Relaxed structures: Sr2AlNbO6

In Sr2AlNbO6, one Nb atom in 4 was replaced by Mo or Sn. All runs used one cell of 40 atoms, in which the atoms and the lattice relaxed.

Mo substituting for Nb in Sr2AlNbO6 (Fm-3m), 1 in 4, spin-polarized, relaxed in PBEsol:
{"group": "Pm-3m", "cell": {"a": 7.753}, "sites": [["Al", "1a", 0, 0, 0], ["Al", "3c", 0, 0.5, 0.5], ["Mo", "1b", 0.5, 0.5, 0.5], ["Nb", "3d", 0, 0, 0.5], ["O", "6e", 0, 0, 0.2457], ["O", "6f", 0.2476, 0.5, 0.5], ["O", "12h", 0, 0.2551, 0.5], ["Sr", "8g", 0.2509, 0.2509, 0.2509]]}

Mo substituting for Nb in Sr2AlNbO6 (Fm-3m), 1 in 4, spin-polarized, relaxed in r2SCAN:
{"group": "Pm-3m", "cell": {"a": 7.776}, "sites": [["Al", "1a", 0, 0, 0], ["Al", "3c", 0, 0.5, 0.5], ["Mo", "1b", 0.5, 0.5, 0.5], ["Nb", "3d", 0, 0, 0.5], ["O", "6e", 0, 0, 0.2457], ["O", "6f", 0.2473, 0.5, 0.5], ["O", "12h", 0, 0.2551, 0.5], ["Sr", "8g", 0.251, 0.251, 0.251]]}

Sn substituting for Nb in Sr2AlNbO6 (Fm-3m), 1 in 4, spin-polarized, relaxed in PBEsol:
40
Lattice="-0.0001 0.0008 7.7885 -0.0001 -7.7842 -0.0008 7.7842 0.0001 -0.0001" pbc="T T T"
Nb 3.886 -7.781 0.005
Al 7.778 -7.781 0.005
O 1.906 -7.725 0.024
O 7.722 -5.869 0.008
O 3.942 -5.808 0.003
Al 3.886 -3.889 0.006
Nb 7.778 -3.889 0.006
O 5.805 -3.834 0.03
O 3.831 -1.971 0.008
O 0.051 -1.909 0.003
O 3.859 -3.891 1.868
O 7.76 0 1.919
O 3.904 -7.779 1.98
Sr 1.957 -5.82 1.967
Sr 5.816 -5.819 1.968
O 0.019 -3.886 1.98
Sr 1.956 -1.96 1.968
Sr 5.817 -1.96 1.969
Al 3.886 -7.781 3.899
Nb 7.778 -7.781 3.899
O 5.805 -7.716 3.917
O 3.813 -5.919 3.902
O 0.059 -5.807 3.897
O 5.917 -3.962 3.872
Sn 3.886 -3.889 3.9
Al 7.778 -3.889 3.9
O 1.856 -3.816 3.927
O 7.714 -1.97 3.903
O 3.96 -1.858 3.898
O 1.968 -0.061 3.882
Sr 1.956 -5.818 5.831
Sr 5.816 -5.818 5.831
O 7.754 -3.892 5.819
Sr 1.956 -1.958 5.832
Sr 5.816 -1.958 5.832
O 3.868 0.001 5.82
O 0.013 -7.778 5.881
O 3.914 -3.886 5.931
O 1.968 -3.944 7.77
O 5.867 -0.053 7.776
